Relaxed point defects in NOFSr3 (Imm2)

Each is one defect in a periodic cell, named by the atoms that it adds and removes. Nearby atoms may have rearranged, and its site needn't be the most stable one. Unless it was free, the lattice is the bulk crystal's, which may come from another functional.

One F vacancy (F8N9O9Sr27, charge +1), relaxed in r2SCAN:
53
Lattice="5.5826 7.8574 5.6036 -5.5826 7.8574 5.6036 5.5826 -7.8574 5.6036" pbc="T T T"
F 1.86 -2.615 1.869
F -1.857 2.612 1.87
F 1.862 2.613 1.87
O 3.716 -5.23 3.732
O 0.002 -0.004 3.702
O 0.003 5.23 3.748
O 3.717 5.229 3.73
Sr 3.723 -2.627 3.9
Sr 0.003 2.603 3.911
Sr 3.722 2.624 3.899
Sr 1.932 -0.007 5.355
Sr -1.865 5.226 5.447
Sr 1.868 5.227 5.448
N 5.586 -2.619 5.611
N 5.585 2.611 5.611
N -1.867 7.853 5.615
N 1.875 7.853 5.615
N 1.851 -2.595 5.664
N 1.85 2.582 5.667
Sr 3.734 -2.619 7.43
Sr 3.733 2.613 7.431
Sr -3.729 7.856 7.41
Sr 0.003 7.855 7.416
Sr 3.734 7.855 7.409
F 3.755 -0.003 7.465
F 7.415 -0.003 7.464
Sr 0.003 2.746 7.455
F 3.725 5.243 7.474
F 0.002 5.265 7.462
F 0.004 10.444 7.46
O 1.871 -2.626 9.332
O 1.872 2.625 9.333
O -1.854 7.854 9.289
O 1.86 7.853 9.288
O 5.585 2.62 9.35
Sr 1.933 0 9.522
Sr 5.586 -0.003 9.48
Sr 9.238 -0.001 9.523
Sr 1.866 5.23 9.505
Sr 5.586 5.249 9.513
Sr 1.865 10.482 9.504
Sr 0.003 7.852 11.041
Sr 3.651 7.851 10.959
Sr 0.001 13.099 11.048
Sr 0.002 2.608 11.05
Sr 3.717 2.622 11.051
Sr 7.45 2.621 11.052
N 0.003 -0.004 11.177
N 3.741 5.266 11.271
N 3.74 10.438 11.272
Sr 1.855 5.239 13.033
Sr 1.854 10.47 13.034
Sr 5.585 5.105 13.058

One F vacancy (F8N9O9Sr27, charge -1), relaxed in r2SCAN:
53
Lattice="5.5826 7.8574 5.6036 -5.5826 7.8574 5.6036 5.5826 -7.8574 5.6036" pbc="T T T"
N 0.002 -0.003 0.076
O 0.003 -0.004 3.697
O 3.713 5.204 3.748
O 3.713 -5.207 3.751
Sr 3.733 -2.62 3.893
Sr 0.003 2.632 3.886
Sr 3.734 2.616 3.892
Sr 1.836 -0.007 5.428
Sr -1.855 5.235 5.444
Sr 1.86 5.235 5.444
N 5.586 -2.632 5.642
N -1.868 2.642 5.595
N 1.875 2.642 5.594
N 5.584 2.625 5.644
N -1.847 7.854 5.641
N 1.851 7.855 5.642
Sr 3.71 -2.603 7.419
Sr 0.004 2.594 7.415
Sr 3.708 2.597 7.421
Sr -3.713 7.855 7.429
Sr 0.003 7.856 7.431
Sr 3.719 7.854 7.429
F 3.828 -0.005 7.472
F 7.342 -0.001 7.469
F -3.713 5.232 7.46
F 3.716 5.232 7.46
F 0 5.265 7.468
F 0.004 10.446 7.464
O 5.586 -2.618 9.32
O 5.585 2.612 9.319
O -1.827 7.854 9.33
O 1.834 7.853 9.328
O 1.876 2.65 9.354
O 1.878 13.062 9.35
Sr 1.851 -0.001 9.518
Sr 5.586 -0.003 9.503
Sr 9.322 -0.002 9.519
Sr 1.856 5.236 9.495
Sr 5.586 5.222 9.49
Sr 1.855 10.474 9.496
Sr 0.004 2.622 11.045
Sr 3.727 2.614 11.049
Sr 7.441 2.614 11.048
Sr 3.747 7.852 11.033
Sr 0.002 13.086 11.043
Sr 0.003 7.853 11.058
N 3.714 5.205 11.196
N 7.457 5.204 11.197
Sr 1.877 5.254 13.021
Sr 5.585 5.258 13.016
Sr 1.878 10.454 13.023
F 1.871 2.621 13.066
F 9.297 2.62 13.064

One O vacancy (F9N9O8Sr27, charge +2), loosely relaxed in r2SCAN:
53
Lattice="5.5826 7.8574 5.6036 -5.5826 7.8574 5.6036 5.5826 -7.8574 5.6036" pbc="T T T"
N -0.003 0.007 0.176
O 3.714 -0.001 3.73
Sr 3.748 -2.632 3.887
Sr 3.741 2.631 3.887
Sr 0 2.808 3.852
Sr -1.881 5.239 5.45
Sr 1.878 5.241 5.454
N 1.828 -2.557 5.557
Sr 2.061 0.005 5.618
N -1.82 2.566 5.564
N 1.821 2.564 5.556
N -1.871 7.856 5.642
N 1.874 7.857 5.634
N 5.589 -2.603 5.658
N 5.582 2.618 5.658
Sr 3.726 -2.637 7.418
Sr 0.005 2.609 7.412
Sr 3.715 2.634 7.413
Sr -3.573 7.857 7.367
Sr 0.008 7.865 7.438
Sr 3.564 7.857 7.37
F 0.001 0.005 7.508
F 3.71 0.001 7.511
F 7.459 0.001 7.506
F -3.671 5.236 7.459
F -0.004 5.245 7.451
F 3.676 5.24 7.456
O 1.866 -2.598 9.318
O 5.583 -2.595 9.346
O 1.873 2.597 9.328
O 5.584 2.611 9.337
O 1.872 7.856 9.344
Sr 1.831 0.002 9.509
Sr 5.584 0.008 9.512
Sr 9.336 0.001 9.506
Sr 5.584 5.065 9.463
Sr 1.838 5.228 9.482
Sr 1.846 10.488 9.493
Sr -0.003 7.865 11.044
Sr -0.001 2.628 11.053
Sr 3.714 2.615 11.058
Sr 7.455 2.616 11.06
Sr 0.005 13.098 11.057
N 3.75 5.297 11.16
Sr 3.531 7.86 11.218
Sr 1.863 5.221 13.029
Sr 5.58 5.258 13.002
Sr 1.863 10.493 13.017
F 1.909 2.618 13.058
F 5.585 2.624 13.063
F 9.261 2.616 13.061
O 3.721 5.261 14.931
O 3.714 10.452 14.927

One O vacancy (F9N9O8Sr27, charge +1, atomic moments summing to 0.2 μB), relaxed in r2SCAN:
53
Lattice="5.5826 7.8574 5.6036 -5.5826 7.8574 5.6036 5.5826 -7.8574 5.6036" pbc="T T T"
N 0.001 -0.001 0.082
O 3.715 0.004 3.734
O 0.001 5.247 3.741
Sr 3.729 -2.621 3.891
Sr 3.73 2.63 3.891
Sr 0.001 2.745 3.905
Sr 1.972 0 5.545
Sr -1.875 5.244 5.456
Sr 1.875 5.244 5.457
N 1.846 -2.591 5.604
N 5.583 -2.617 5.644
N 1.848 2.593 5.604
N 5.583 2.617 5.643
N -1.858 7.858 5.632
N 1.861 7.858 5.631
Sr 3.721 -2.63 7.424
Sr 0.001 2.619 7.418
Sr 3.721 2.636 7.423
Sr -3.619 7.86 7.363
Sr 0.001 7.86 7.433
Sr 3.621 7.86 7.363
F 0.001 0.003 7.489
F 3.707 0.003 7.469
F -3.692 5.24 7.458
F 0 5.246 7.468
F 3.696 5.245 7.46
O 1.865 -2.607 9.33
O 1.865 2.613 9.329
O 5.584 2.622 9.346
O 1.872 7.861 9.337
Sr 1.846 0.004 9.498
Sr 5.584 0.005 9.495
Sr 9.321 0.004 9.498
Sr 5.584 5.124 9.507
Sr 1.856 5.237 9.496
Sr 1.855 10.488 9.495
Sr 0.001 7.857 11.045
Sr 0.001 2.613 11.052
Sr 3.706 2.614 11.06
Sr 7.459 2.614 11.061
Sr 3.612 7.856 11.147
Sr 0 13.099 11.052
N 3.737 5.265 11.209
N 3.736 10.452 11.21
Sr 1.863 5.228 13.028
Sr 5.583 5.243 13.023
Sr 1.862 10.492 13.028
F 1.889 2.62 13.063
F 5.584 2.616 13.069
F 9.281 2.617 13.065
F 1.877 7.86 13.073
O 3.721 5.25 14.935
O 3.722 10.471 14.933

One N vacancy (F9N8O9Sr27, charge +3), relaxed in r2SCAN:
53
Lattice="5.5826 7.8574 5.6036 -5.5826 7.8574 5.6036 5.5826 -7.8574 5.6036" pbc="T T T"
F -1.801 2.549 1.838
F 1.809 2.56 1.843
Sr 3.716 -2.639 3.89
Sr 0 2.637 3.91
Sr 3.715 2.638 3.889
Sr 1.833 -0.005 5.469
Sr -1.872 5.226 5.458
Sr 1.866 5.225 5.455
N 5.582 -2.693 5.615
N 1.887 -2.604 5.635
N 1.889 2.595 5.63
N 5.581 2.685 5.615
N -1.984 7.855 5.626
N 1.984 7.852 5.629
Sr 3.719 -2.645 7.433
Sr -0.001 2.636 7.425
Sr 3.719 2.64 7.433
Sr -0.002 7.856 7.42
F 0.003 10.442 7.447
F -0.001 0.001 7.549
F 3.762 0.001 7.496
F 7.405 0 7.493
F -0.002 5.269 7.455
F 3.773 5.293 7.451
F 7.391 5.285 7.456
Sr -3.544 7.853 7.613
Sr 3.544 7.852 7.614
O 5.583 7.853 9.186
O 5.579 -2.583 9.34
Sr 2.027 0.001 9.3
Sr 9.135 -0.001 9.302
O 5.582 2.58 9.338
O -1.836 7.852 9.314
O 1.834 7.853 9.31
O 1.805 -2.533 9.377
O 1.809 2.538 9.368
Sr 5.583 0 9.514
Sr 1.868 5.218 9.495
Sr 5.583 5.219 9.515
Sr 1.867 10.494 9.493
Sr 3.711 2.624 11.059
Sr 7.452 2.623 11.056
Sr 0 2.765 11.074
Sr 0 7.853 11.05
Sr 3.746 7.853 11.067
Sr -0.003 12.945 11.081
N 3.694 5.255 11.238
N 3.693 10.454 11.234
Sr 1.86 5.213 13.037
Sr 5.582 5.22 13.034
Sr 1.859 10.496 13.036
O 3.769 5.316 14.976
O 3.771 10.4 14.966

One N vacancy (F9N8O9Sr27, charge +1), relaxed in r2SCAN:
53
Lattice="5.5826 7.8574 5.6036 -5.5826 7.8574 5.6036 5.5826 -7.8574 5.6036" pbc="T T T"
Sr 3.712 -2.622 3.894
Sr 0 2.612 3.899
Sr 3.713 2.618 3.894
Sr 1.846 -0.003 5.464
Sr -1.856 5.223 5.453
Sr 1.853 5.222 5.453
N 1.867 -2.618 5.632
N 5.581 -2.639 5.618
N 1.867 2.611 5.631
N 5.583 2.631 5.618
N -1.904 7.855 5.634
N 1.901 7.853 5.634
Sr 3.719 -2.63 7.428
Sr -0.002 2.618 7.423
Sr 3.719 2.627 7.426
Sr -0.002 7.855 7.431
F 3.735 0 7.482
F 7.429 0 7.484
F -3.715 5.246 7.471
F -0.003 5.248 7.465
F 3.708 5.246 7.471
Sr -3.619 7.854 7.513
Sr 3.618 7.854 7.512
F -3.712 10.462 7.469
F 0 10.463 7.463
F 3.709 10.465 7.47
O 1.852 -2.597 9.347
O 5.582 -2.609 9.333
O 9.314 -2.595 9.348
O 1.853 2.59 9.346
O 5.583 2.601 9.331
O -1.861 7.854 9.32
O 1.859 7.855 9.321
O 5.583 7.855 9.325
Sr 1.954 -0.002 9.432
Sr 9.213 -0.001 9.433
Sr 5.581 -0.003 9.503
Sr 1.869 5.235 9.498
Sr 5.583 5.242 9.502
Sr 1.869 10.476 9.498
Sr -0.001 2.717 11.036
Sr 0 12.992 11.041
Sr 3.728 2.627 11.056
Sr 7.436 2.627 11.054
Sr -0.002 7.853 11.057
Sr 3.734 7.853 11.067
N 3.714 5.24 11.235
N 3.713 10.468 11.233
Sr 1.861 5.227 13.031
Sr 5.582 5.235 13.028
Sr 1.863 10.486 13.032
F 5.58 7.856 13.064
O 3.732 10.448 14.949

One N vacancy (F9N8O9Sr27, charge +2, atomic moments summing to 0.2 μB), relaxed in r2SCAN:
53
Lattice="5.5826 7.8574 5.6036 -5.5826 7.8574 5.6036 5.5826 -7.8574 5.6036" pbc="T T T"
F -1.82 2.571 1.843
F 1.824 2.576 1.846
Sr 3.713 -2.63 3.891
Sr -0.002 2.626 3.905
Sr 3.714 2.628 3.893
Sr 1.837 -0.004 5.463
Sr -1.859 5.227 5.452
Sr 1.856 5.225 5.452
N 5.58 -2.653 5.613
N 1.88 -2.612 5.635
N 1.878 2.604 5.632
N 5.584 2.647 5.613
N -1.936 7.856 5.631
N 1.935 7.853 5.632
Sr 3.718 -2.634 7.433
Sr -0.002 2.625 7.425
Sr 3.719 2.63 7.428
Sr -0.001 7.856 7.426
F 0 0 7.508
F 3.732 0.001 7.503
F 7.434 -0.001 7.502
F -0.003 5.256 7.46
F 3.758 5.276 7.454
F 7.403 5.272 7.454
F 0.001 10.454 7.457
Sr -3.587 7.853 7.556
Sr 3.586 7.853 7.556
O 5.582 -2.599 9.332
O 5.582 2.593 9.329
O -1.856 7.854 9.311
O 1.854 7.853 9.31
O 5.582 7.853 9.252
O 1.828 -2.568 9.365
Sr 1.979 -0.002 9.385
Sr 9.184 -0.001 9.384
O 1.832 2.566 9.358
Sr 5.582 -0.002 9.506
Sr 1.868 5.226 9.497
Sr 5.584 5.228 9.511
Sr 1.869 10.483 9.494
Sr -0.001 7.854 11.05
Sr 3.723 2.625 11.056
Sr 7.438 2.623 11.054
Sr 0.002 2.742 11.06
Sr 3.742 7.854 11.065
Sr -0.004 12.967 11.065
N 3.703 5.247 11.237
N 3.702 10.463 11.235
Sr 1.861 5.223 13.032
Sr 5.582 5.229 13.031
Sr 1.862 10.485 13.035
O 3.749 5.288 14.966
O 3.753 10.426 14.963

One Sr vacancy (F9N9O9Sr26, charge -2), loosely relaxed in r2SCAN:
53
Lattice="5.5826 7.8574 5.6036 -5.5826 7.8574 5.6036 5.5826 -7.8574 5.6036" pbc="T T T"
O 0.005 -0.009 3.742
O 0.006 5.243 3.743
Sr 0.003 2.617 3.886
Sr 3.714 2.621 3.894
Sr 3.8 -2.721 3.959
Sr 1.895 -0.014 5.437
Sr -1.887 5.255 5.439
Sr 1.895 5.256 5.438
N 1.861 -2.616 5.627
N -1.837 2.619 5.616
N 1.842 2.62 5.618
N -1.847 7.863 5.62
N 1.857 7.863 5.625
N 5.584 -2.406 5.674
N 5.586 7.631 5.672
Sr 3.76 -2.671 7.409
Sr 3.741 2.618 7.392
Sr 0.003 7.85 7.426
Sr -3.748 7.903 7.405
Sr 3.758 7.902 7.407
F 0.006 0.007 7.512
F 3.701 0.001 7.471
Sr -0.001 2.617 7.505
F -3.692 5.234 7.475
F 0.006 5.227 7.51
F 3.697 5.236 7.479
F 0.006 10.471 7.489
F -3.529 10.472 7.591
F 3.539 10.471 7.582
O 2.042 2.622 9.154
O 1.875 -2.619 9.312
O -1.869 7.86 9.31
O 1.88 7.863 9.309
O 5.584 2.614 9.351
Sr 5.591 0.017 9.493
Sr 5.592 5.213 9.496
Sr 1.883 10.479 9.492
Sr 1.792 0.105 9.567
Sr 9.381 0.105 9.564
Sr 1.79 5.141 9.57
Sr 3.65 2.624 11.05
Sr 7.522 2.625 11.042
Sr 3.695 7.841 11.041
Sr 0.006 7.872 11.033
Sr 0.003 13.066 11.039
N 3.736 5.239 11.225
N 0.011 10.471 11.197
Sr 1.835 5.189 13.008
Sr 5.586 5.234 13.027
Sr 1.854 10.477 13.004
F 1.889 7.861 13.074
O 3.55 10.477 14.758
O 3.717 5.237 14.914

One interstitial F atom (F10N9O9Sr27, charge -1), relaxed in r2SCAN:
55
Lattice="5.5826 7.8574 5.6036 -5.5826 7.8574 5.6036 5.5826 -7.8574 5.6036" pbc="T T T"
N -0.002 0.006 0.025
Sr 3.704 -2.638 3.94
Sr -0.014 2.575 3.863
Sr 3.738 2.574 3.864
Sr 1.864 5.235 5.319
N 1.862 2.482 5.442
Sr -1.894 5.229 5.425
Sr 1.86 -0.012 5.454
N 5.589 2.607 5.627
N 1.862 7.825 5.603
N -1.857 7.864 5.628
N 5.564 -2.618 5.69
Sr 0.071 2.746 7.409
Sr 3.652 2.747 7.406
Sr -3.721 7.834 7.43
Sr -0.015 7.783 7.424
Sr 3.738 7.782 7.422
Sr 3.713 -2.639 7.452
F 0.015 0.011 7.478
F 3.71 0.01 7.474
F 7.442 0.003 7.474
F 1.859 4.458 7.498
F 7.442 5.233 7.472
F -0.517 5.324 7.467
F 4.235 5.322 7.471
F 0.028 10.435 7.465
F 3.694 10.435 7.464
O 5.559 -2.622 9.308
O 5.582 2.603 9.335
O -1.845 7.829 9.337
O 5.57 7.831 9.335
O 1.864 2.48 9.445
O 1.863 7.856 9.381
Sr 1.862 0.005 9.5
Sr 5.559 0.016 9.486
Sr 9.33 0.016 9.487
Sr 5.604 5.221 9.546
Sr 1.862 10.441 9.496
Sr 1.861 5.308 9.642
Sr 0.03 13.088 11.033
Sr 0.006 2.597 11.059
Sr 3.717 2.596 11.06
Sr 7.442 2.586 11.07
Sr -0.037 7.878 11.089
Sr 3.761 7.875 11.091
N 3.72 10.463 11.232
N 3.739 5.237 11.292
N 7.447 5.191 11.279
Sr 5.595 5.219 13.05
Sr 1.861 10.491 13.034
F 1.861 2.611 13.05
Sr 1.862 5.231 13.056
O 3.752 5.235 14.908
O 7.442 5.209 14.908
O 3.724 10.458 14.941

One interstitial O atom (F9N9O10Sr27, charge -2), relaxed in r2SCAN:
55
Lattice="5.5826 7.8574 5.6036 -5.5826 7.8574 5.6036 5.5826 -7.8574 5.6036" pbc="T T T"
O 0.252 0.154 3.676
Sr 3.722 -2.651 3.84
Sr 0.019 2.586 3.84
Sr 3.722 2.584 3.843
Sr 1.889 -0.029 5.394
Sr -1.863 5.19 5.373
Sr 1.929 5.191 5.459
N 1.839 2.56 5.558
N -1.86 7.782 5.57
O 3.718 5.061 7.113
Sr 3.72 2.677 7.347
Sr 3.72 7.774 7.274
Sr 3.722 -2.665 7.372
F 3.723 -0.072 7.431
Sr 0.015 2.575 7.363
F -0.022 5.181 7.432
Sr -3.73 7.813 7.376
Sr 0.007 7.814 7.376
F 3.722 6.541 9.179
O 1.903 -2.652 9.262
O 5.539 -2.648 9.261
O 1.845 2.559 9.278
O 5.597 2.56 9.278
O -1.861 7.815 9.253
O 1.608 8.01 9.281
Sr 1.875 -0.06 9.433
Sr 5.569 -0.059 9.433
Sr 9.303 -0.048 9.419
Sr 1.904 5.162 9.416
Sr 5.539 5.161 9.417
Sr 1.84 10.443 9.443
Sr 3.719 2.546 11.003
Sr 0.005 2.581 10.986
Sr 7.435 2.58 10.988
Sr -0.032 7.828 10.997
Sr 3.718 7.837 11.022
N 0.026 -0.001 11.113
N 7.417 0 11.113
Sr -0.073 13.047 11.065
N -0.014 5.194 11.173
N 7.457 5.193 11.173
N 0.021 10.416 11.163
N 3.721 10.421 11.207
N 3.722 4.989 11.396
F 1.831 2.553 13.017
F 5.61 2.555 13.017
F 9.302 2.591 12.977
Sr 1.86 5.168 12.995
Sr 5.582 5.168 12.995
F 1.884 7.819 13.008
F 5.555 7.82 13.004
Sr 1.843 10.432 12.968
F 1.883 13.036 13.034
O 3.722 5.209 14.873
O 3.721 10.441 14.867

One interstitial N atom (F9N10O9Sr27, charge +1, atomic moments summing to 1.2 μB), relaxed in r2SCAN:
55
Lattice="5.5826 7.8574 5.6036 -5.5826 7.8574 5.6036 5.5826 -7.8574 5.6036" pbc="T T T"
N 0.383 0.011 0.474
O 0.042 0.012 3.747
Sr 3.736 -2.618 3.893
Sr 0.017 2.614 3.883
Sr 3.74 2.646 3.898
Sr 1.852 5.241 5.413
Sr 1.869 0.011 5.513
Sr -1.85 5.237 5.451
N 1.878 -2.609 5.629
N 1.874 2.631 5.624
N -1.856 7.867 5.648
F 3.759 -5.275 7.406
Sr 3.732 -2.625 7.415
F 7.296 0.015 7.39
Sr -0.008 2.62 7.406
Sr 3.728 2.649 7.411
F 3.757 5.296 7.413
Sr 0.064 7.867 7.41
Sr 3.649 7.868 7.422
F 3.693 0.018 7.526
F -3.67 5.265 7.482
F 0.02 5.254 7.45
F -3.665 10.474 7.485
Sr -3.445 7.869 7.657
Sr 9.01 0.013 9.184
O 1.851 -2.566 9.348
O 5.576 -2.598 9.307
O 1.851 2.591 9.343
O 5.575 2.623 9.305
O 1.904 7.866 9.261
O -1.761 7.871 9.403
Sr 1.941 0.013 9.459
Sr 5.533 0.014 9.49
Sr 1.876 5.233 9.479
Sr 5.604 5.268 9.488
Sr 1.872 10.505 9.476
Sr 7.433 2.638 11.013
Sr -0.022 2.673 11.01
Sr 0.05 7.868 11.034
Sr 3.755 7.865 10.997
Sr -0.029 13.064 11.007
Sr 3.73 2.639 11.053
N 7.457 0.011 11.186
N 0.009 5.191 11.2
N 3.718 5.257 11.214
N 0.012 10.546 11.207
N 3.712 10.475 11.211
Sr 1.844 5.193 12.991
Sr 5.578 5.258 13.014
F 5.574 7.867 13.008
Sr 1.848 10.548 12.998
F 5.602 2.624 13.054
O 3.695 5.248 14.889
O 3.701 10.492 14.894
N 5.191 7.869 16.302

One interstitial N atom (F9N10O9Sr27, charge +3), loosely relaxed in r2SCAN:
55
Lattice="5.5826 7.8574 5.6036 -5.5826 7.8574 5.6036 5.5826 -7.8574 5.6036" pbc="T T T"
Sr 1.79 -0.095 1.799
F -1.86 2.657 2.02
O 0.057 0.127 3.803
O 0.053 5.178 3.799
Sr 3.721 -2.6 3.889
Sr -0.034 2.664 3.86
Sr 2.005 5.307 5.424
Sr 1.913 -0.062 5.454
Sr -1.861 5.253 5.461
N 1.9 -2.571 5.624
N 5.54 -2.57 5.626
N -1.86 2.638 5.636
N 2.555 2.676 5.585
N 4.896 2.68 5.585
N 3.73 3.336 5.606
N 1.903 7.868 5.635
N 5.542 7.869 5.635
N -1.866 7.932 5.656
Sr 3.719 -2.595 7.44
F 0.106 0.12 7.403
F 7.328 0.12 7.406
F 0.072 5.181 7.41
F 7.375 5.178 7.406
Sr 0.067 7.762 7.397
F 7.34 -5.236 7.467
F 3.72 -0.018 7.539
Sr -0.076 2.658 7.518
Sr 3.721 7.888 7.457
F 0.107 10.477 7.472
F 3.719 5.335 7.653
Sr 3.718 2.431 7.919
Sr -1.863 10.233 8.905
O -1.862 2.659 9.237
O 1.787 2.626 9.322
O 5.653 2.626 9.321
O -1.861 7.852 9.264
O 1.795 7.983 9.401
O 1.809 13.041 9.403
Sr 1.815 -0.051 9.55
Sr 9.306 0.055 9.478
Sr 1.86 5.278 9.517
Sr 5.581 5.28 9.514
Sr 1.895 10.523 9.466
Sr 5.625 -0.053 9.554
Sr -0.145 13.169 11.027
Sr -0.003 2.645 11.083
Sr 3.721 2.637 11.102
Sr 7.442 2.643 11.083
Sr -0.057 7.794 11.057
Sr 3.716 7.878 11.061
N 3.722 5.213 11.228
Sr 1.855 5.315 13.02
Sr 5.586 5.315 13.022
Sr 1.936 10.516 13.121
O 3.721 5.394 14.772

One interstitial N atom (F9N10O9Sr27, charge -1), loosely relaxed in r2SCAN:
55
Lattice="5.5826 7.8574 5.6036 -5.5826 7.8574 5.6036 5.5826 -7.8574 5.6036" pbc="T T T"
N 0.011 0.036 0.044
F 1.861 -2.61 1.889
F 1.861 2.641 1.936
F -1.75 2.644 1.953
O -3.721 5.263 3.778
Sr 3.755 -2.646 3.905
Sr 0.103 2.646 4.033
Sr 3.62 2.645 4.035
Sr 1.864 -0.26 5.441
Sr 1.864 5.545 5.439
Sr -1.822 5.266 5.475
N 5.591 -2.609 5.646
N -1.861 2.644 5.647
N 5.583 2.641 5.648
N -1.871 7.894 5.647
N 1.861 1.957 5.757
N 1.862 3.328 5.755
Sr 0.055 2.647 7.433
Sr 3.669 2.645 7.436
Sr 3.754 -2.643 7.482
F 3.82 -0.071 7.544
F 7.445 0.04 7.498
F -0.089 5.357 7.548
Sr -3.721 7.864 7.459
Sr -0.03 7.932 7.478
Sr 3.753 7.933 7.479
F 3.812 5.357 7.551
F -0.111 10.501 7.554
O 5.569 -2.497 9.325
O -1.827 2.644 9.33
O 5.551 2.643 9.329
O -1.842 7.787 9.327
O 5.568 7.787 9.324
O 1.86 2.651 9.383
O 1.863 7.89 9.379
Sr 1.862 0.017 9.501
Sr 5.551 0.08 9.511
Sr 9.337 0.08 9.512
Sr 5.553 5.209 9.51
Sr 1.863 5.279 9.505
Sr 1.862 10.505 9.526
Sr 7.443 2.639 11.049
Sr 0.014 2.643 11.088
Sr 3.707 2.644 11.088
Sr -0.034 7.877 11.082
Sr 3.759 7.877 11.082
Sr -0.037 13.12 11.079
N 7.441 0.172 11.301
N 7.446 5.108 11.295
N 3.715 5.249 11.251
Sr 1.862 10.5 13.029
Sr 5.553 5.213 13.084
Sr 1.861 5.281 13.058
F 5.485 7.787 13.152
O 3.739 5.36 14.927

One interstitial N atom (F9N10O9Sr27, charge -3), relaxed in r2SCAN:
55
Lattice="5.5826 7.8574 5.6036 -5.5826 7.8574 5.6036 5.5826 -7.8574 5.6036" pbc="T T T"
O 0.304 0.154 3.641
Sr 3.721 -2.653 3.84
Sr 0.014 2.568 3.839
Sr 3.723 2.599 3.859
Sr 1.899 -0.036 5.378
Sr -1.863 5.183 5.357
N 1.818 2.527 5.538
Sr 1.943 5.186 5.493
N -1.858 7.775 5.549
N 3.719 5.084 7.187
Sr 3.72 7.718 7.301
Sr 3.721 -2.673 7.361
F 3.722 -0.109 7.413
Sr 0.037 2.605 7.369
Sr 3.723 2.679 7.359
F -3.645 5.185 7.415
F -0.082 5.188 7.412
Sr -3.728 7.811 7.353
Sr 0.008 7.81 7.356
O 1.921 -2.668 9.235
O 5.52 -2.666 9.233
O -1.862 7.814 9.237
O 1.829 2.532 9.281
O 5.613 2.531 9.284
F 3.723 6.675 9.327
O 1.558 8.01 9.25
Sr 1.872 -0.069 9.419
Sr 5.574 -0.071 9.417
Sr 9.303 -0.054 9.448
Sr 1.955 5.2 9.383
Sr 5.488 5.198 9.383
Sr 1.845 10.426 9.44
Sr 3.718 2.544 10.977
Sr 0.005 2.579 10.981
Sr 7.436 2.581 10.982
Sr -0.044 7.819 10.981
N 0.041 0.019 11.092
N 7.401 0.023 11.092
N 0.046 10.382 11.143
Sr -0.087 13.039 11.095
N -0.014 5.189 11.167
N 7.456 5.191 11.166
Sr 3.718 7.879 11.164
N 3.719 10.414 11.221
N 3.721 4.968 11.415
F 1.825 2.553 13.013
F 5.617 2.553 13.011
F 9.302 2.608 12.978
Sr 1.855 5.15 12.996
Sr 5.586 5.15 12.996
F 1.884 7.825 13.016
F 5.553 7.827 13.014
Sr 1.821 10.463 12.977
O 3.721 5.209 14.845
O 3.722 10.446 14.859

One interstitial N atom (F9N10O9Sr27, charge +2, atomic moments summing to 0.6 μB), loosely relaxed in r2SCAN:
55
Lattice="5.5826 7.8574 5.6036 -5.5826 7.8574 5.6036 5.5826 -7.8574 5.6036" pbc="T T T"
F -1.86 2.656 2.015
O 0.046 0.113 3.798
O 0.051 5.178 3.792
Sr 3.719 -2.596 3.892
Sr -0.003 2.659 3.875
Sr 1.922 -0.021 5.449
Sr 2.026 5.266 5.419
Sr -1.86 5.244 5.459
N 1.898 -2.571 5.63
N 5.54 -2.571 5.63
N 2.491 2.622 5.562
N 4.954 2.625 5.564
N 3.724 3.333 5.612
N -1.865 7.902 5.648
N 1.898 7.864 5.639
N 5.547 7.865 5.639
N -1.862 2.63 5.65
F 7.351 -5.234 7.434
Sr 3.719 -2.592 7.442
F 0.092 0.113 7.407
F 7.344 0.11 7.412
F 0.07 5.183 7.421
F 7.378 5.181 7.419
Sr -3.775 7.772 7.406
Sr 0.051 7.772 7.401
Sr -0.056 2.656 7.515
Sr 3.722 7.892 7.455
F 3.719 -0.019 7.559
F 3.72 5.367 7.68
Sr 3.719 2.496 7.841
Sr -1.861 10.287 8.987
O -1.862 2.662 9.238
O -1.859 7.828 9.246
O 1.792 2.627 9.343
O 5.647 2.626 9.344
O 1.809 7.97 9.398
O 1.811 13.038 9.397
Sr 1.823 -0.043 9.543
Sr 5.618 -0.045 9.547
Sr 9.305 0.061 9.486
Sr 1.861 5.282 9.524
Sr 5.583 5.283 9.519
Sr 1.864 10.517 9.478
Sr -0.168 13.127 11.021
Sr 0 2.643 11.087
Sr 3.72 2.623 11.094
Sr 7.44 2.641 11.086
Sr -0.064 7.836 11.053
Sr 3.717 7.881 11.064
N 3.724 5.212 11.229
F 5.677 2.62 13.039
Sr 1.857 5.315 13.018
Sr 5.584 5.316 13.022
Sr 1.912 10.513 13.119
O 3.72 5.442 14.747

One interstitial N atom (F9N10O9Sr27, charge -2, atomic moments summing to 0.7 μB), loosely relaxed in r2SCAN:
55
Lattice="5.5826 7.8574 5.6036 -5.5826 7.8574 5.6036 5.5826 -7.8574 5.6036" pbc="T T T"
O 0.252 0.17 3.679
Sr 3.721 -2.648 3.841
Sr 0.021 2.591 3.84
Sr 3.722 2.598 3.853
Sr 1.883 -0.037 5.389
Sr -1.863 5.19 5.379
Sr 1.904 5.201 5.444
N 1.853 2.564 5.561
N -1.862 7.783 5.576
N 3.717 5.04 7.239
Sr 3.719 7.828 7.264
Sr 3.721 -2.664 7.376
F 3.721 -0.084 7.432
Sr 0.013 2.583 7.363
Sr 3.721 2.59 7.389
F -3.668 5.181 7.421
F -0.058 5.185 7.419
Sr -3.733 7.816 7.385
Sr 0.008 7.817 7.384
F 3.724 6.543 9.128
O 1.902 -2.653 9.262
O 5.539 -2.649 9.261
O 1.833 2.527 9.29
O 5.611 2.527 9.29
O -1.861 7.817 9.257
O 1.61 8.024 9.281
Sr 1.875 -0.06 9.436
Sr 5.568 -0.059 9.436
Sr 9.303 -0.045 9.412
Sr 1.912 5.148 9.399
Sr 5.531 5.146 9.399
Sr 1.84 10.447 9.443
Sr 3.719 2.547 11.008
Sr 0.004 2.581 10.984
Sr 7.436 2.581 10.984
Sr -0.024 7.822 10.991
Sr 3.721 7.828 11
Sr -0.049 13.059 11.048
N 0.026 0.004 11.112
N 7.417 0.005 11.112
N -0.022 5.19 11.179
N 7.465 5.19 11.178
N 0.008 10.421 11.165
N 3.722 10.414 11.202
N 3.722 4.999 11.386
F 1.828 2.56 13.013
F 5.613 2.562 13.013
F 9.302 2.604 12.984
Sr 1.861 5.171 12.984
Sr 5.58 5.172 12.984
F 1.887 7.821 12.996
F 5.552 7.824 12.992
Sr 1.846 10.438 12.967
O 3.721 5.216 14.87
O 3.722 10.446 14.862
